Relaxed structures: P42/mnm RuO2(101) on P63/mmc TaS2(0001)

4 cells of RuO2(101) on 10 of TaS2(0001), with [010] along [5-4-10]; the film is strained by +2.1% and −3.8% in the plane and +1.1% along its normal. The learned potential PET-MAD placed the film on the substrate, for up to three pairs of terminations. DFT then relaxed up to 6 Å on each side of the interface, with the rest of the substrate held and the rest of the film rigid, and the same atoms of each slab alone.

The interface (80 O, 40 Ru, 40 S and 20 Ta atoms), relaxed in r2SCAN+rVV10:
180
Lattice="-1.661 8.6307 0 -9.9658 -5.7538 0 0 0 38.4" pbc="T T F"
S -9.971 -3.83 7.505
S -6.649 -3.83 7.505
S -8.31 -0.953 7.505
S -4.988 -0.953 7.505
S -1.666 -0.953 7.505
S -9.971 1.924 7.505
S -6.649 1.924 7.505
S -3.327 1.924 7.505
S -4.988 4.8 7.505
S -1.666 4.801 7.505
Ta -8.308 -2.869 9.064
Ta -4.986 -2.869 9.064
Ta -9.969 0.008 9.064
Ta -6.647 0.008 9.064
Ta -3.325 0.008 9.064
Ta -0.003 0.008 9.064
Ta -8.308 2.885 9.064
Ta -4.986 2.885 9.064
Ta -1.664 2.885 9.064
Ta -3.325 5.761 9.064
S -9.967 -3.825 10.61
S -6.645 -3.825 10.61
S -8.306 -0.948 10.61
S -4.984 -0.948 10.61
S -1.662 -0.948 10.61
S -9.967 1.929 10.61
S -6.645 1.929 10.61
S -3.323 1.929 10.61
S -4.984 4.806 10.61
S -1.662 4.806 10.61
S -6.678 -1.889 13.533
S -3.335 -1.914 13.532
S -4.975 0.974 13.535
S -1.657 6.734 13.51
S -9.986 -1.912 13.568
S -1.629 0.912 13.57
S -8.262 0.993 13.58
S -9.918 3.817 13.573
S -6.631 3.822 13.645
S -3.342 3.812 13.555
Ta -3.296 5.753 15.028
Ta -8.296 -2.919 15.088
Ta -5.016 -2.85 15.09
Ta -6.586 0.017 15.109
Ta -3.371 0.046 15.103
Ta -9.942 0.073 15.065
Ta -1.697 2.812 15.102
Ta -11.561 2.883 15.13
Ta -4.958 2.81 15.166
Ta -8.326 2.875 15.199
S -10.014 -1.879 16.585
S -6.695 -1.891 16.608
S -3.304 3.88 16.643
S -4.957 6.686 16.573
S -1.659 6.68 16.608
S -8.296 -4.753 16.738
S -8.3 0.9 16.706
S -1.657 0.916 16.686
S -6.594 3.882 16.716
S -4.97 0.917 16.75
O -7.016 2.099 19.143
O -1.615 2.853 19.146
O -8.886 -2.219 19.221
O -6.128 -2.242 19.216
O -9.805 2.093 19.173
O -4.371 2.808 19.189
O -2.488 7.193 19.183
O -3.53 -1.437 19.271
Ru -8.38 1.085 19.82
Ru -7.502 -3.251 19.893
Ru -10.515 -1.616 19.869
Ru -5.161 -0.858 19.908
Ru -2.957 1.83 19.873
Ru -11.388 2.722 19.897
Ru -5.998 3.426 19.852
Ru -3.805 6.123 19.891
O -6.977 -0.125 20.614
O -1.579 0.633 20.647
O -7.79 4.169 20.629
O -2.399 4.928 20.622
O -8.933 -4.372 20.719
O -9.771 -0.051 20.694
O -4.37 0.683 20.72
O -5.211 4.977 20.7
O -7.811 -2.472 21.634
O -8.657 1.841 21.591
O -3.266 2.592 21.616
O -4.093 6.884 21.642
O -5.241 -1.614 21.685
O -6.065 2.687 21.651
O -0.666 3.412 21.66
O -1.509 7.722 21.671
Ru -9.252 -3.507 22.442
Ru -6.979 -0.95 22.414
Ru -1.579 -0.234 22.417
Ru -10.083 0.808 22.428
Ru -4.688 1.54 22.436
Ru -7.804 3.337 22.409
Ru -2.398 4.085 22.407
Ru -5.524 5.834 22.439
O -8.708 -0.318 23.209
O -3.306 0.41 23.216
O -9.534 3.989 23.213
O -4.135 4.716 23.212
O -6.129 0.517 23.256
O -0.73 1.232 23.26
O -6.962 4.813 23.256
O -1.557 5.548 23.257
O -9.573 -2.636 24.185
O -4.175 -1.921 24.185
O -6.988 -1.805 24.226
O -10.403 1.679 24.18
O -5.01 2.403 24.184
O -7.822 2.5 24.223
O -2.421 3.227 24.221
O -3.253 7.542 24.227
Ru -5.612 -2.948 25.005
Ru -8.725 -1.151 25.006
Ru -3.327 -0.431 25.006
Ru -6.443 1.368 25.005
Ru -1.044 2.087 25.005
Ru -9.555 3.165 25.006
Ru -4.157 3.884 25.006
Ru -1.875 6.402 25.005
O -9.643 -4.846 25.783
O -7.029 -3.996 25.821
O -10.473 -0.531 25.783
O -5.075 0.188 25.783
O -7.86 0.32 25.821
O -2.462 1.039 25.821
O -5.906 4.503 25.783
O -3.292 5.354 25.821
O -5.937 -2.111 26.751
O -8.755 -2 26.791
O -3.357 -1.281 26.791
O -6.767 2.204 26.751
O -9.586 2.316 26.791
O -1.369 2.923 26.751
O -4.188 3.035 26.791
O -2.2 7.239 26.751
Ru -7.37 -3.125 27.573
Ru -10.477 -1.37 27.6
Ru -5.079 -0.651 27.6
Ru -8.2 1.191 27.573
Ru -2.802 1.91 27.573
Ru -11.307 2.945 27.6
Ru -5.909 3.664 27.6
Ru -3.633 6.225 27.573
O -6.81 0.04 28.345
O -1.412 0.76 28.345
O -7.64 4.356 28.345
O -2.242 5.075 28.345
O -8.79 -4.181 28.386
O -9.62 0.134 28.386
O -4.222 0.854 28.386
O -5.053 5.169 28.386
O -7.699 -2.247 29.301
O -8.53 2.069 29.301
O -3.132 2.788 29.301
O -3.962 7.103 29.301
O -10.48 -2.227 29.39
O -5.082 -1.508 29.39
O -11.31 2.088 29.39
O -5.912 2.807 29.39
Ru -9.086 -3.435 30.128
Ru -6.889 -0.703 30.122
Ru -1.491 0.016 30.122
Ru -9.917 0.88 30.128
Ru -4.518 1.6 30.128
Ru -7.719 3.612 30.122
Ru -2.321 4.331 30.122
Ru -5.349 5.915 30.128
O -7.663 -4.424 30.84
O -8.494 -0.108 30.84
O -3.095 0.611 30.84
O -3.926 4.926 30.84
O -5.846 0.572 30.931
O -0.447 1.291 30.931
O -6.676 4.887 30.931
O -1.278 5.606 30.931

The strained slab of P42/mnm RuO2(101) alone (80 O and 40 Ru atoms), relaxed in r2SCAN+rVV10:
120
Lattice="-1.661 8.6307 0 -9.9658 -5.7538 0 0 0 25.6" pbc="T T F"
O -6.177 -2.183 6.887
O -7.008 2.133 6.887
O -1.61 2.852 6.887
O -2.44 7.167 6.887
O -8.925 -2.221 6.967
O -3.527 -1.501 6.967
O -9.756 2.095 6.967
O -4.357 2.814 6.967
Ru -7.507 -3.199 7.678
Ru -10.53 -1.629 7.694
Ru -5.132 -0.91 7.694
Ru -8.338 1.116 7.678
Ru -2.94 1.835 7.678
Ru -11.361 2.686 7.694
Ru -5.963 3.405 7.694
Ru -3.77 6.15 7.678
O -6.954 -0.098 8.422
O -1.556 0.621 8.421
O -7.784 4.217 8.421
O -2.386 4.936 8.421
O -8.911 -4.383 8.497
O -9.741 -0.067 8.497
O -4.343 0.652 8.497
O -5.174 4.967 8.497
O -7.845 -2.447 9.414
O -8.675 1.868 9.414
O -3.277 2.588 9.414
O -4.108 6.903 9.414
O -5.253 -1.646 9.464
O -6.083 2.67 9.464
O -0.685 3.389 9.464
O -1.515 7.704 9.464
Ru -9.255 -3.51 10.228
Ru -6.973 -0.959 10.211
Ru -1.575 -0.239 10.211
Ru -10.086 0.806 10.228
Ru -4.688 1.525 10.228
Ru -7.803 3.357 10.211
Ru -2.405 4.076 10.211
Ru -5.518 5.84 10.228
O -8.702 -0.313 11.013
O -3.304 0.406 11.013
O -9.532 4.002 11.013
O -4.134 4.721 11.013
O -6.123 0.504 11.058
O -0.725 1.224 11.058
O -6.954 4.82 11.058
O -1.556 5.539 11.058
O -9.574 -2.637 11.979
O -4.176 -1.917 11.979
O -6.989 -1.813 12.022
O -10.405 1.679 11.979
O -5.007 2.398 11.979
O -7.82 2.503 12.022
O -2.422 3.222 12.022
O -3.252 7.537 12.022
Ru -5.611 -2.951 12.803
Ru -8.724 -1.153 12.803
Ru -3.326 -0.434 12.803
Ru -6.442 1.365 12.803
Ru -1.044 2.084 12.803
Ru -9.554 3.162 12.803
Ru -4.156 3.881 12.803
Ru -1.874 6.399 12.803
O -9.642 -4.849 13.581
O -7.028 -3.998 13.619
O -10.473 -0.534 13.581
O -5.074 0.185 13.581
O -7.859 0.317 13.619
O -2.461 1.036 13.619
O -5.905 4.501 13.581
O -3.291 5.351 13.619
O -5.936 -2.114 14.549
O -6.766 2.201 14.549
O -1.368 2.921 14.549
O -2.199 7.236 14.549
O -8.755 -2.002 14.589
O -3.356 -1.283 14.589
O -9.585 2.313 14.589
O -4.187 3.032 14.589
Ru -7.369 -3.127 15.371
Ru -10.476 -1.373 15.398
Ru -5.078 -0.654 15.398
Ru -8.2 1.188 15.371
Ru -2.801 1.907 15.371
Ru -11.307 2.942 15.398
Ru -5.908 3.661 15.398
Ru -3.632 6.222 15.371
O -6.809 0.038 16.143
O -1.411 0.757 16.143
O -7.64 4.353 16.143
O -2.241 5.072 16.143
O -8.789 -4.184 16.184
O -9.62 0.132 16.184
O -4.221 0.851 16.184
O -5.052 5.166 16.184
O -7.699 -2.249 17.098
O -8.529 2.066 17.098
O -3.131 2.785 17.098
O -3.961 7.101 17.098
O -10.479 -2.23 17.188
O -5.081 -1.511 17.188
O -11.309 2.085 17.188
O -5.911 2.804 17.188
Ru -9.085 -3.438 17.926
Ru -6.888 -0.706 17.92
Ru -1.49 0.013 17.92
Ru -9.916 0.878 17.926
Ru -4.518 1.597 17.926
Ru -7.719 3.609 17.92
Ru -2.32 4.329 17.92
Ru -5.348 5.912 17.926
O -8.493 -0.111 18.637
O -3.095 0.608 18.637
O -9.323 4.204 18.637
O -3.925 4.923 18.637
O -5.845 0.569 18.729
O -0.447 1.288 18.729
O -6.675 4.884 18.729
O -1.277 5.604 18.729
